Relaxed structures: amorphous SiO2/HfO2 with an oxide layer of 75% Sr and 25% Gd

Each slab has the added oxide between SiO2 below and HfO2 above. Learned potentials melted, quenched and relaxed it. DFT then relaxed only its middle, for up to 12 steps.

A slab (Gd2Hf24O105Si24Sr6), relaxed in r2SCAN:
161
Lattice="10.5 0 0 0 10.5 0 0 0 30" pbc="T T F"
O 4.485 0.013 5.144
O 4.401 7.62 5.207
O 4.502 2.638 5.691
Si 3.951 9.093 5.743
O 2.312 8.982 5.785
O 3.802 5.15 5.886
Si 5.057 1.201 6.141
O 6.688 1.162 6.306
O 2.048 3.235 6.519
Si 3.596 3.694 6.535
Si 4.222 6.594 6.488
O 0.42 6.954 6.921
Si 1.615 8.083 6.994
O 10.227 4.294 7.144
O 8.996 0.065 7.193
O 5.656 6.439 7.23
O 4.698 9.013 7.207
O 8.428 6.353 7.42
O 2.917 7.122 7.402
Si 7.608 0.792 7.622
Si 0.862 3.185 7.619
O 4.47 0.941 7.659
Si 9.959 5.845 7.66
O 0.477 1.61 7.802
O 0.916 9.347 7.795
Si 10.395 0.1 8.056
O 4.059 3.789 8.082
Si 6.963 6.134 8.122
O 6.933 4.547 8.413
Si 5.059 10.08 8.355
O 8.03 2.126 8.494
O 6.671 10.283 8.521
O 1.39 3.783 9.046
Si 7.139 3.218 9.299
O 10.225 5.8 9.265
O 6.879 6.958 9.52
O 5.724 2.532 9.621
Si 4.244 3.266 9.62
O 9.865 10.4 9.576
O 4.585 9.562 9.792
O 3.29 1.978 10.035
Si 0.849 4.941 10.082
O 1.183 8.769 10.46
O 4.167 4.472 10.617
O 7.895 3.422 10.729
Sr 7.72 8.882 10.73
O 1.715 6.126 10.786
Si 0.285 10.063 10.883
O 1.202 0.844 11.208
O 0.275 4.034 11.286
Si 2.727 1.363 11.401
Si 1.776 7.616 11.449
Si 4.316 9.258 11.375
O 3.415 7.891 11.518
Sr 5.497 6.083 11.555
O 3.553 0.058 11.931
O 9.704 9.743 12.004
O 5.665 8.823 12.144
Si 7.589 3.073 12.291
O 7.069 1.548 12.584
O 2.759 2.454 12.563
O 6.606 4.209 12.847
Si 10.276 4.177 12.793
O 1.149 7.837 12.896
O 9.657 5.656 13.002
O 9.058 3.13 13.09
O 7.642 7.43 13.183
Si 2.528 3.291 13.906
O 0.977 3.89 13.851
Si 8.647 6.453 13.985
Si 6.815 0.906 14.1
O 3.583 4.45 14.145
O 5.464 0.01 14.234
Gd 10.112 9.511 14.155
O 5.232 6.651 14.322
Hf 6.118 8.511 14.357
O 7.896 10.187 14.389
Sr 2.638 7.116 14.655
Gd 5.716 4.514 14.828
O 9.494 7.417 15.03
O 2.66 2.198 15.149
O 6.699 2.186 15.118
O 7.98 5.431 15.095
O 0.294 1.04 15.254
O 1.174 8.979 15.652
O 4.5 8.626 15.755
Sr 9.039 3.002 15.882
Si 1.359 1.889 16.138
O 6.886 7.772 16.176
Sr 4.344 0.513 16.318
O 0.842 3.248 16.779
O 3.246 6.217 16.789
Hf 8.523 6.796 16.781
Hf 4.95 7.067 16.931
O 5.878 5.093 17.176
Hf 0.681 9.704 17.331
O 2.013 0.967 17.384
O 9.455 5.13 17.437
O 9.728 0.734 17.624
O 9.631 8.297 17.715
O 4.271 2.64 17.976
O 7.783 2.991 18.09
Sr 1.588 5.094 18.123
O 2.099 8.873 18.325
Hf 5.826 3.68 18.605
O 7.738 6.742 18.791
O 7.346 10.084 18.758
O 4.283 0.056 18.913
O 4.867 7.687 18.851
Hf 8.612 1.262 19.053
Hf 3.005 1.685 19.233
Hf 8.831 4.562 19.23
Hf 8.536 8.544 19.436
O 4.481 4.865 19.919
Hf 3.292 8.674 19.868
O 6.577 1.816 20.038
O 9.629 2.74 20.043
O 6.973 4.641 20.028
O 10.385 5.45 20.04
O 2 3.397 20.078
O 9.581 10.175 20.176
Hf 5.938 10.382 20.183
Hf 5.777 6.469 20.303
O 1.808 0.814 20.672
O 1.697 8.153 20.836
O 6.881 8.465 20.785
O 4.222 2.22 20.862
O 9.458 7.702 21.084
O 4.244 9.92 21.249
O 4.225 7.286 21.383
Hf 0.574 2.443 21.525
Hf 3.284 4.174 21.558
Hf 0.224 6.048 21.941
Hf 0.14 9.383 21.887
Hf 5.928 2.443 22.029
O 6.765 0.379 22.085
O 6.678 6.174 22.056
O 2.22 5.749 22.23
Hf 3.124 0.658 22.465
O 10.314 4.083 22.511
Hf 7.986 7.701 22.546
O 10.272 0.915 22.608
O 2.372 2.586 22.637
O 5.006 4.21 22.739
O 7.794 2.789 22.803
O 1.838 9.713 22.768
O 0.752 7.624 23.016
Hf 2.843 7.782 23.02
O 8.928 9.38 23.164
O 4.84 1.401 23.289
O 9.05 6.123 23.252
Hf 8.562 1.039 23.723
O 3.96 9.514 23.72
Hf 5.88 9.966 23.702
Hf 5.647 5.923 23.762
Hf 8.686 4.166 23.937
O 6.445 7.994 23.872
O 3.893 6.654 24.264
O 7.032 4.924 24.736
O 9.284 2.51 24.842
O 7.12 0.347 24.893

A slab (Gd2Hf24O105Si24Sr6), relaxed in r2SCAN:
161
Lattice="10.5 0 0 0 10.5 0 0 0 29" pbc="T T F"
O 0.985 2.749 5.205
O 1.237 5.369 5.331
O 4.037 5.784 5.402
O 2.121 0.061 5.578
O 10.129 0.573 5.579
O 2.299 7.861 5.556
O 9.185 4.072 5.787
Si 1.067 1.28 5.914
Si 0.334 4.105 5.902
O 6.572 4.59 5.89
Si 2.515 6.272 5.879
O 8.583 8.67 5.884
O 7.373 2.01 5.966
O 6.233 7.219 5.95
Si 5.492 5.781 6.216
Si 7.741 3.559 6.418
O 6.373 9.893 6.423
Si 1.964 9.177 6.453
Si 9.562 9.841 6.492
Si 7.108 8.425 6.583
Si 7.122 0.737 6.981
O 0.416 9.106 7.003
O 8.574 0.166 7.509
O 1.441 1.63 7.482
O 0.587 4.054 7.502
O 2.531 6.176 7.497
O 5.068 5.57 7.777
O 2.905 9.26 7.779
O 3.155 3.699 8.047
O 7.752 3.458 8.074
O 7.347 8.009 8.142
O 6.284 1.317 8.238
Si 1.657 3.068 8.219
Si 3.575 5.255 8.331
Si 7.043 2.428 9.138
Si 2.676 9.115 9.399
O 1.236 8.355 9.501
O 1.216 2.965 9.73
Si 7.473 7.943 9.748
O 8.092 1.468 9.938
O 3.774 5.678 9.885
O 3.929 8.27 10.021
O 6.025 3.173 10.138
O 9.037 7.483 10.123
O 2.663 0.005 10.267
O 6.247 7.023 10.296
O 9.879 9.94 10.341
Si 10.438 8.406 10.477
O 7.302 9.43 10.464
Si 4.61 6.898 10.598
Si 8.449 0.089 10.703
Si 0.858 3.06 11.295
O 4.66 1.301 11.443
O 9.753 2.699 11.463
Si 3.047 0.816 11.657
Si 5.527 2.73 11.654
O 1.932 1.993 11.949
O 1.066 4.49 11.944
O 0.474 7.85 11.867
O 4.447 6.794 12.18
O 8.475 0.501 12.285
O 7.038 2.577 12.394
Si 8.633 2.145 12.541
Gd 9.926 5.984 12.499
O 4.657 3.636 12.586
Sr 5.543 9.727 12.963
O 3.079 10.446 12.995
O 8.924 7.795 13.603
O 8.091 5.35 13.813
Si 4.725 6.925 13.839
O 6.316 7.422 13.86
O 9.248 2.464 13.96
Sr 2.557 4.186 14.122
Sr 1.453 8.128 14.123
O 0.535 5.768 14.319
Si 7.812 6.914 14.342
O 3.876 8.213 14.257
O 4.458 5.585 14.624
Sr 6.051 3.643 14.7
O 5.821 0.676 14.859
Sr 3.142 0.62 15.436
Gd 9.559 4.354 15.415
Sr 9.394 0.654 15.621
O 4.088 2.871 15.904
O 0.774 3.005 15.931
O 7.921 6.82 15.952
O 7.933 2.931 16.128
O 0.929 9.348 16.217
Si 6.106 0.004 16.287
O 7.456 9.592 16.311
O 4.756 9.637 16.683
O 6.217 1.164 17.527
O 9.578 4.235 17.731
O 2.518 4.42 17.671
O 9.771 6.916 17.709
Hf 7.849 7.949 17.656
O 2.547 1.727 17.776
O 9.7 1.654 17.843
Hf 4.135 3.197 17.814
O 5.982 6.812 17.767
Hf 0.874 3.123 17.911
O 6.065 3.915 17.898
O 2.63 7.4 17.873
Hf 0.709 8.329 17.901
Hf 7.881 2.958 18.047
Hf 4.547 8.191 18.136
O 9.286 9.332 18.318
O 6.466 9.12 18.764
O 1.096 9.86 19.162
Hf 6.097 5.498 19.318
Hf 9.615 5.654 19.317
Hf 2.544 5.773 19.28
O 4.096 9.81 19.304
Hf 5.941 0.378 19.38
Hf 9.773 0.431 19.358
Hf 2.614 0.624 19.414
O 0.862 4.564 19.489
O 4.248 4.622 19.451
O 7.885 4.436 19.55
O 7.903 6.982 19.65
O 7.817 1.445 19.693
O 4.396 1.835 19.705
O 0.86 1.825 19.811
O 0.825 7.088 19.798
O 4.375 7.076 19.842
O 2.598 0.626 21.436
O 6.107 0.629 21.433
O 9.608 0.629 21.429
O 2.596 5.878 21.437
O 6.105 5.882 21.433
O 9.602 5.882 21.44
O 2.6 3.15 21.635
O 6.103 3.154 21.625
O 9.601 3.156 21.627
O 2.61 8.403 21.632
O 6.11 8.406 21.624
O 9.613 8.404 21.632
Hf 0.849 2.036 21.918
Hf 4.353 2.038 21.921
Hf 7.855 2.038 21.914
Hf 0.859 7.286 21.926
Hf 4.359 7.289 21.919
Hf 7.859 7.289 21.92
Hf 2.601 4.621 23.021
Hf 6.104 4.623 23.015
Hf 9.602 4.622 23.02
Hf 2.611 9.871 23.021
Hf 6.112 9.871 23.016
Hf 9.612 9.874 23.016
O 0.854 0.66 23.39
O 4.356 0.662 23.389
O 7.863 0.662 23.384
O 0.847 3.469 23.447
O 4.355 3.473 23.446
O 7.851 3.472 23.443
O 0.853 5.911 23.397
O 4.352 5.913 23.387
O 7.85 5.914 23.392
O 4.366 8.721 23.447
O 7.859 8.722 23.445
O 0.864 8.719 23.453

A slab (Gd2Hf24O105Si24Sr6), relaxed in r2SCAN:
161
Lattice="10.5 0 0 0 10.5 0 0 0 29" pbc="T T F"
O 5.09 1.649 5.247
O 3.092 10.142 5.229
O 2.459 2.173 5.262
O 7.808 2.2 5.512
O 2.63 7.328 5.536
Si 3.602 1.123 5.732
O 10.441 2.784 5.827
O 6.095 4.151 5.773
O 2.141 4.635 5.92
O 9.418 0.23 5.99
Si 6.279 2.517 5.963
O 0.182 6.115 5.982
Si 3.26 8.761 6.079
Si 1.507 3.139 6.159
Si 9.194 1.832 6.288
Si 1.749 6.162 6.312
O 4.846 8.746 6.303
O 8.343 5.433 6.419
O 9.32 8.074 6.546
O 6.265 6.781 6.719
Si 6.777 5.261 6.764
O 7.219 9.412 6.842
Si 9.443 6.507 6.918
Si 8.832 9.543 6.943
Si 6.088 8.315 7.209
O 3.617 1.126 7.363
O 6.202 2.205 7.562
O 2.619 8.9 7.557
O 1.699 2.822 7.754
O 8.988 1.961 7.913
O 1.749 6.509 7.92
O 6.53 4.688 8.263
Si 3.077 2.262 8.39
O 9.324 9.931 8.441
O 4.138 3.494 8.49
O 9.465 6.393 8.55
Si 5.746 3.326 8.64
Si 2.61 7.685 8.632
O 5.972 8.357 8.842
O 3.969 6.852 8.945
Si 9.35 0.916 9.072
O 3.086 1.403 9.81
O 1.289 7.71 9.805
O 0.201 1.107 9.934
Si 10.341 6.864 9.901
Si 4.845 7.897 9.886
O 3.667 9.129 9.906
O 8.1 1.198 10.027
O 5.514 0.439 10.171
O 6.034 3.152 10.226
Si 3.934 0.171 10.505
O 10.318 5.364 10.656
O 9.345 7.886 10.735
Si 6.928 0.62 10.914
O 5.338 7.552 11.331
O 7.388 9.665 11.437
Si 0.151 1.211 11.577
O 8.03 4.221 11.6
Si 6.65 3.288 11.73
Si 9.682 4.302 11.72
O 10.03 2.718 11.783
Si 8.838 8.961 11.862
O 9.873 10.25 11.976
O 3.768 0.037 12.094
O 6.819 1.696 12.152
O 1.443 1.092 12.474
Sr 6.907 6.318 12.588
O 2.127 4.611 12.746
O 5.775 4.036 12.831
O 1.186 7.209 12.83
Gd 1.73 9.312 13.047
Sr 3.324 2.689 13.194
O 10.031 4.994 13.165
O 8.418 8.162 13.168
Si 1.125 5.69 13.315
Sr 5.552 9.261 13.261
O 5.495 7.098 14.459
O 0.422 9.555 14.734
O 3.141 9.087 14.835
O 1.164 5.65 14.99
O 6.875 10.162 14.993
O 4.856 2.354 15.368
Sr 5.867 4.639 15.47
O 2.344 3.327 15.603
Sr 9.807 3.966 15.611
Sr 8.626 8.479 15.595
Hf 4.165 7.619 15.826
Si 2.203 4.9 16.025
O 3.614 5.68 15.983
O 8.408 5.883 16.025
Hf 6.325 1.124 16.053
O 7.86 2.504 16.284
Hf 1.44 9.538 16.358
Hf 3.442 2.13 16.988
O 4.647 0.514 17.098
O 1.655 0.925 17.087
O 5.436 8.021 17.19
O 2.556 8.05 17.265
O 1.347 4.872 17.395
O 10.399 8.993 17.383
O 6.624 4.625 17.746
O 6.847 0.877 17.998
O 4.176 3.652 17.993
Hf 8.184 5.884 17.973
O 7.861 7.893 18.091
O 9.318 4.063 18.226
Hf 8.129 2.372 18.323
O 9.701 1.217 18.692
O 3.328 1.396 19.001
Hf 1.166 1.066 19.112
O 9.756 6.41 19.149
Hf 6.013 7.974 19.086
Hf 5.168 0.572 19.19
Hf 5.351 4.628 19.243
Hf 0.511 4.799 19.193
O 4.375 6.509 19.195
Hf 2.874 7.872 19.202
Gd 9.564 8.611 19.342
O 4.324 9.276 19.351
O 6.658 2.86 19.734
O 1.305 2.953 19.724
O 1.488 9.611 19.7
O 6.846 6.171 19.755
O 1.734 6.318 19.797
O 6.815 9.697 19.828
O 0.24 1.028 21.374
O 5.489 1.023 21.386
O 0.235 4.523 21.374
O 5.485 4.518 21.388
O 0.237 8.025 21.376
O 5.486 8.014 21.387
O 2.769 1.022 21.57
O 8.018 1.021 21.579
O 2.765 4.527 21.572
O 8.012 4.518 21.587
O 2.767 8.025 21.572
O 8.015 8.02 21.582
Hf 1.651 2.774 21.853
Hf 6.901 2.768 21.874
Hf 1.65 6.275 21.856
Hf 6.901 6.269 21.874
Hf 1.652 9.775 21.856
Hf 6.904 9.77 21.87
Hf 4.235 1.021 22.966
Hf 9.493 1.021 22.965
Hf 4.234 4.522 22.968
Hf 9.492 4.519 22.966
Hf 4.234 8.021 22.968
Hf 9.491 8.021 22.966
O 0.288 2.774 23.331
O 5.531 2.768 23.346
O 0.287 6.272 23.332
O 5.531 6.266 23.347
O 0.286 9.776 23.331
O 5.53 9.771 23.337
O 3.088 2.773 23.383
O 8.345 2.768 23.399
O 3.088 6.275 23.387
O 8.346 6.272 23.396
O 3.087 9.773 23.39
O 8.345 9.772 23.396

A slab (Gd2Hf24O105Si24Sr6), relaxed in r2SCAN:
161
Lattice="10.5 0 0 0 10.5 0 0 0 29" pbc="T T F"
O 4.387 8.602 5.238
O 2.157 7.042 5.378
O 7.006 9.18 5.403
O 1.742 9.541 5.456
O 4.971 0.527 5.648
O 9.665 8.575 5.666
Si 2.89 8.423 5.814
Si 5.517 9.542 5.955
O 5.868 2.868 6.093
O 2.182 4.626 6.118
O 10.315 5.756 6.058
O 10.125 0.453 6.186
O 7.888 6.806 6.162
Si 8.16 8.385 6.237
O 8.047 4.34 6.262
Si 0.329 9.527 6.276
O 3.144 2.26 6.401
Si 1.388 6 6.355
Si 4.702 1.822 6.559
O 0.4 2.81 6.576
Si 8.85 5.644 6.727
Si 1.938 3.24 6.881
Si 7.188 3.207 6.984
O 8.286 2.009 7.14
Si 9.874 1.693 7.158
O 3.113 8.473 7.431
O 5.635 9.435 7.568
O 8.072 8.752 7.831
O 0.643 9.047 7.814
O 1.496 6.551 7.887
O 4.987 1.571 8.152
O 8.966 5.626 8.35
Si 1.843 8.073 8.355
O 1.97 3.516 8.466
O 6.578 3.609 8.454
O 10.328 1.296 8.642
Si 6.776 9.222 8.695
Si 5.515 2.657 9.303
O 7.24 0.017 9.496
Si 9.471 5.527 9.837
O 6.549 8.016 9.786
O 10.235 4.092 9.871
O 2.17 8.383 9.895
O 4.195 3.168 10.022
Si 1.278 3.581 9.971
Si 10.414 1.056 10.184
O 1.196 2.014 10.522
O 10.497 6.573 10.518
O 6.41 2.08 10.582
O 8.046 5.79 10.626
O 0.363 10.122 10.685
Si 7.44 0.84 10.877
O 9.013 1.464 10.89
Si 7.361 7.308 11.015
Si 1.698 9.294 11.175
O 1.866 4.129 11.429
O 8.717 8.216 11.394
Gd 3.366 2.013 11.69
O 2.812 10.259 11.795
Si 10.1 7.408 11.896
O 0.953 8.284 12.233
O 7.3 0.138 12.275
O 6.52 6.987 12.319
Sr 7.676 4.642 12.759
O 4.706 3.15 12.954
O 10.025 3.654 12.983
Si 1.143 3.788 13.005
O 9.647 6.605 13.173
Sr 9.556 1.263 13.449
O 1.776 2.292 13.353
Sr 7.409 8.668 13.929
O 1.629 4.896 14.069
Si 5.054 3.092 14.488
O 6.68 2.823 14.64
O 7.722 5.749 14.859
Sr 3.119 6.473 14.948
O 0.229 10.248 14.914
O 7.789 0.377 14.969
Sr 2.494 0.593 15.193
O 4.841 4.552 15.273
Sr 10.08 5.599 15.303
O 4.404 1.971 15.432
Si 7.504 1.766 15.631
O 5.264 7.442 15.844
O 8.827 2.709 15.878
O 1.262 8.034 15.897
O 9.022 8.244 15.892
Si 10.441 9.045 15.899
Hf 6.322 5.709 16.045
O 6.941 1.651 17.207
O 6.818 4.283 17.531
O 2.885 1.47 17.568
Gd 4.854 2.781 17.571
O 3.243 6.796 17.562
O 3.336 9.324 17.641
O 10.444 9.48 17.552
O 3.03 4.115 17.709
O 10.348 4.187 17.709
O 6.951 6.817 17.652
O 6.777 9.306 17.749
O 10.377 1.661 17.779
O 10.3 6.917 17.79
Hf 5.026 8.081 17.847
Hf 8.687 2.841 17.918
Hf 1.633 7.968 18.018
Hf 8.541 8.05 18.007
Hf 1.495 2.809 18.23
O 5.038 1.262 19.147
Hf 3.27 0.186 19.18
Hf 6.739 0.194 19.171
Hf 10.308 0.244 19.234
Hf 3.327 5.433 19.195
O 8.457 1.32 19.303
Hf 6.795 5.422 19.258
Hf 10.288 5.514 19.264
O 5.069 6.607 19.255
O 1.597 6.565 19.483
O 8.521 6.6 19.503
O 5.041 4.119 19.632
O 8.523 4.064 19.623
O 1.53 9.311 19.607
O 8.658 9.319 19.609
O 1.538 1.35 19.661
O 5.013 9.303 19.654
O 1.498 4.091 19.757
O 3.289 5.219 21.322
O 6.791 5.216 21.321
O 10.289 5.218 21.32
O 3.296 10.464 21.317
O 6.791 10.468 21.319
O 10.297 10.47 21.316
O 3.292 2.691 21.507
O 6.788 2.69 21.512
O 10.29 2.693 21.514
O 3.29 7.939 21.517
O 6.794 7.938 21.509
O 10.287 7.942 21.515
Hf 1.541 3.808 21.8
Hf 5.039 3.81 21.802
Hf 8.539 3.808 21.802
Hf 1.54 9.056 21.8
Hf 5.043 9.056 21.801
Hf 8.54 9.058 21.8
Hf 3.293 1.22 22.898
Hf 6.789 1.222 22.903
Hf 10.292 1.22 22.9
Hf 3.287 6.47 22.907
Hf 6.79 6.472 22.904
Hf 10.285 6.47 22.905
O 1.544 2.366 23.323
O 5.038 2.371 23.33
O 8.538 2.371 23.329
O 1.538 5.174 23.276
O 5.037 5.178 23.277
O 8.538 5.178 23.276
O 1.534 7.617 23.329
O 5.043 7.619 23.328
O 8.536 7.622 23.335
O 1.545 10.425 23.271
O 5.044 10.427 23.273
O 8.544 10.431 23.268

A slab (Gd2Hf24O105Si24Sr6), relaxed in r2SCAN:
161
Lattice="10.5 0 0 0 10.5 0 0 0 29" pbc="T T F"
O 2.104 0.169 5.316
O 1.002 2.716 5.253
O 2.278 7.878 5.275
O 9.487 4.816 5.37
O 1.642 5.239 5.382
O 3.65 2.209 5.518
O 10.461 9.365 5.577
Si 0.465 4.179 5.795
Si 2.14 1.703 5.868
Si 1.547 9.244 5.857
O 7.857 9.764 5.924
O 6.905 5.936 6.018
O 4.192 6.049 5.96
Si 2.596 6.413 5.98
O 9.032 7.354 5.961
O 5.622 3.816 6.117
Si 8.516 5.862 6.231
O 6.033 1.217 6.29
Si 9.152 8.893 6.389
Si 4.952 2.414 6.466
Si 5.515 5.344 6.633
Si 6.982 0.121 6.992
O 0.287 3.91 7.385
O 2.01 1.713 7.504
O 2.138 6.531 7.535
O 1.738 9.137 7.46
O 8.753 5.523 7.795
O 6.092 9.52 7.822
O 8.085 0.843 7.975
O 4.447 2.524 8.016
O 9.304 9.105 8.024
O 5.449 5.414 8.269
O 3.814 0.083 8.384
Si 2.284 7.912 8.357
Si 3.244 1.565 8.546
Si 9.769 4.477 8.485
O 3.886 8.082 8.606
Si 4.805 9.402 8.793
Si 8.934 10.302 9.036
O 8.916 3.455 9.381
O 0.16 5.361 9.59
Si 5.743 6.002 9.749
O 6.487 7.464 9.72
O 1.355 7.753 9.665
O 10.188 0.398 9.866
O 3.002 1.904 10.071
Sr 6.793 2.663 10.053
O 7.914 9.711 10.14
O 4.223 6.148 10.316
O 5.353 9.709 10.28
O 6.589 4.973 10.598
Si 0.618 6.574 10.568
Si 6.675 8.802 10.644
Si 0.044 0.458 11.503
O 1.89 6.063 11.528
Si 3.368 6.692 11.545
Si 2.656 1.819 11.648
O 9.932 6.994 11.552
O 3.355 8.322 11.612
O 1.037 1.759 11.76
O 1.024 9.647 11.946
Sr 8.566 4.989 11.963
O 6.71 8.483 12.193
O 3.214 0.436 12.361
O 9.268 0.404 12.399
O 3.384 3.044 12.356
O 6.309 3.04 12.525
Si 2.553 9.433 12.493
O 4.252 6.221 12.854
Sr 9.182 8.708 13.388
Hf 4.397 4.238 13.544
O 7.335 6.414 13.634
Hf 5.739 7.543 13.768
Si 6.85 2.685 14.01
O 2.713 8.906 14.013
O 6.99 1.141 14.421
O 8.085 3.706 14.377
O 2.951 4.234 14.728
O 5.942 9.216 14.79
O 5.615 3.367 14.922
O 5.369 6.184 15.204
Sr 2.115 1.101 15.284
O 0.529 9.555 15.316
Hf 7.29 5.301 15.426
Si 6.898 10.375 15.464
O 1.522 6.144 15.624
O 8.374 9.722 15.597
Hf 1.852 8.086 15.731
O 1.032 3.185 15.857
O 8.749 6.373 15.935
Si 1.971 4.576 16.081
O 6.199 0.426 16.842
O 3.404 8.35 16.904
Hf 9.873 10.03 16.998
O 9.072 1.374 17.095
O 3.27 4.606 17.151
O 3.551 0.824 17.31
O 6.434 4.87 17.262
Sr 4.93 2.792 17.386
O 0.966 0.922 17.461
Gd 4.735 6.382 17.49
O 0.732 8.209 17.471
O 6.024 8.169 17.524
Hf 10.397 2.794 17.591
O 0.95 4.691 17.617
Gd 9.945 6.306 17.749
Hf 4.737 9.746 17.832
O 8.878 3.984 18.174
O 8.655 9.249 18.381
Sr 7.625 1.087 18.966
Hf 2.208 1.011 19.091
Hf 7.259 4.732 19.136
O 3.167 6.467 19.064
Hf 7.203 8.101 19.14
O 3.15 2.85 19.171
Hf 2.249 4.657 19.175
O 8.382 6.477 19.166
Hf 1.927 8.156 19.202
O 3.299 9.707 19.27
O 0.63 2.737 19.476
O 6.197 3.033 19.491
O 5.907 6.337 19.547
O 5.964 9.817 19.521
O 0.747 6.423 19.648
O 0.798 9.889 19.628
O 1.901 1.139 21.233
O 7.148 1.135 21.221
O 1.905 4.637 21.239
O 7.151 4.642 21.223
O 1.902 8.132 21.232
O 7.15 8.134 21.227
O 4.622 1.128 21.421
O 9.877 1.138 21.422
O 4.627 4.631 21.43
O 9.878 4.634 21.427
O 4.625 8.128 21.427
O 9.876 8.136 21.421
Hf 0.495 2.886 21.721
Hf 5.738 2.88 21.705
Hf 0.496 6.385 21.718
Hf 5.744 6.381 21.715
Hf 0.493 9.885 21.712
Hf 5.739 9.88 21.71
Hf 3.157 1.127 22.817
Hf 8.405 1.135 22.806
Hf 3.16 4.628 22.823
Hf 8.405 4.634 22.809
Hf 3.157 8.127 22.818
Hf 8.408 8.135 22.809
O 1.866 2.879 23.196
O 4.309 2.874 23.24
O 7.113 2.887 23.172
O 9.553 2.883 23.242
O 1.865 6.387 23.195
O 4.309 6.376 23.245
O 7.115 6.386 23.188
O 9.555 6.387 23.236
O 1.866 9.884 23.184
O 4.308 9.877 23.243
O 7.114 9.891 23.179
O 9.555 9.885 23.235

A slab (Gd2Hf24O105Si24Sr6), relaxed in r2SCAN:
161
Lattice="10.5 0 0 0 10.5 0 0 0 29" pbc="T T F"
O 3.56 4.599 5.164
O 1.228 3.155 5.367
O 6.222 5.467 5.418
O 5.62 2.829 5.49
O 1.014 5.761 5.517
O 0.452 0.403 5.761
Si 5.069 4.354 5.81
Si 2.032 4.522 5.816
O 8.871 6.285 5.832
O 6.392 0.08 5.875
O 6.923 8.059 5.939
O 0.21 8.219 6.021
Si 7.275 6.494 6.173
Si 0.953 1.858 6.328
Si 10.4 6.647 6.318
Si 6.131 1.59 6.442
Si 10.399 9.663 6.694
Si 7.186 9.444 6.754
O 2.431 1.623 6.937
O 8.786 9.761 6.864
O 7.603 1.926 7.001
O 10.278 2.245 7.382
O 4.848 4.446 7.417
O 2.263 4.556 7.428
O 5.017 1.381 7.595
O 8.531 4.134 7.757
O 7.056 6.276 7.764
Si 8.781 2.547 7.889
O 0.083 6.417 7.928
Si 3.51 1.493 8.129
O 0.661 9.747 8.139
O 6.623 9.384 8.289
Si 3.548 4.322 8.386
Si 7.683 5.137 8.695
O 3.064 0.186 8.938
O 3.448 2.837 9.034
O 2.721 8.152 9.052
Si 1.921 9.496 9.14
O 8.828 2.101 9.44
Sr 5.116 7.966 9.402
Si 10.31 6.371 9.5
O 6.484 4.59 9.633
O 3.592 5.356 9.602
O 8.838 5.696 9.722
O 1.065 5.675 10.231
O 10.164 7.828 10.163
O 1.236 9.825 10.647
Si 2.562 5.62 10.882
Si 8.602 2.072 11.026
Si 6.353 4.16 11.22
O 7.792 0.702 11.322
Si 0.325 8.678 11.358
O 7.606 3.204 11.504
O 3.38 6.918 11.526
Sr 2.806 2.298 11.564
O 6.972 8.702 11.567
O 4.979 3.564 11.683
O 9.961 2.372 11.905
O 2.481 4.548 12.041
O 6.773 5.477 12.132
Si 6.755 10.279 12.09
O 9.559 9.161 12.241
O 5.27 0.288 12.3
O 1.152 7.799 12.431
Si 8.185 8.484 12.712
O 3.303 9.246 12.723
Si 2.735 7.74 12.808
O 9.163 4.562 13.34
Si 9.895 3.075 13.438
Si 7.8 5.481 13.428
O 8.296 7.072 13.426
O 7.515 9.813 13.539
Si 4.088 10.461 13.485
O 3.19 1.281 13.651
Sr 4.4 4.966 13.748
O 0.786 3.16 14.244
O 3.017 6.996 14.186
O 9.082 2.014 14.347
O 6.912 5.046 14.677
O 4.656 10.033 14.891
O 6.566 1.853 15.236
Hf 7.952 0.479 15.262
O 9.878 9.98 15.526
Gd 0.469 1.429 15.884
Sr 1.122 5.131 15.863
Sr 4.198 1.789 16.032
O 3.536 4.362 15.956
Sr 3.553 8.402 16.215
Gd 7.498 3.565 16.296
O 7.213 9.617 16.369
O 9.368 4.614 16.89
O 8.938 1.653 17.02
O 1.363 7.331 17.096
Hf 10.345 8.798 17.121
O 1.513 10.094 17.142
O 1.841 2.201 17.456
O 4.799 6.742 17.506
O 5.811 4.032 17.657
O 9.157 7.24 17.707
O 5.704 1.414 17.847
Hf 4.048 4.925 17.779
O 4.945 9.348 17.994
Hf 6.699 10.173 18.147
O 1.971 4.903 18.303
O 8.936 9.88 18.431
Hf 9.115 4.971 18.797
O 7.821 3.358 18.962
Hf 9.11 1.697 19.085
Hf 1.763 6.869 19.088
Hf 1.948 10.148 19.113
O 3.919 3.43 19.249
Hf 5.001 7.769 19.206
O 3.048 8.483 19.222
O 0.445 8.611 19.222
Hf 5.841 2.692 19.255
Hf 1.914 2.928 19.25
O 10.374 3.37 19.274
Hf 8.759 8.022 19.457
O 6.863 8.649 19.5
O 0.404 0.899 19.73
O 3.324 0.896 19.73
O 3.714 6.144 19.745
O 7.614 6.122 19.684
O 7.253 1.006 19.765
O 0.015 6.11 19.794
O 1.936 2.134 21.37
O 5.438 2.137 21.367
O 8.93 2.14 21.371
O 1.952 7.383 21.363
O 5.445 7.386 21.363
O 8.938 7.388 21.369
O 1.944 4.856 21.562
O 5.444 4.858 21.565
O 8.944 4.862 21.573
O 1.941 10.108 21.559
O 5.445 10.111 21.558
O 8.943 10.11 21.561
Hf 3.692 0.725 21.847
Hf 7.192 0.729 21.85
Hf 3.696 5.974 21.849
Hf 0.192 0.724 21.852
Hf 0.196 5.971 21.852
Hf 7.192 5.977 21.855
Hf 1.946 8.636 22.948
Hf 5.445 8.639 22.947
Hf 1.942 3.388 22.955
Hf 5.441 3.388 22.955
Hf 8.94 3.389 22.959
Hf 8.943 8.64 22.953
O 0.186 2.092 23.325
O 3.691 2.094 23.322
O 7.185 2.095 23.328
O 0.201 7.342 23.319
O 3.7 7.345 23.32
O 7.19 7.347 23.327
O 0.196 4.534 23.385
O 3.69 4.537 23.38
O 7.191 4.539 23.384
O 0.194 9.783 23.378
O 3.693 9.787 23.372
O 7.195 9.789 23.375
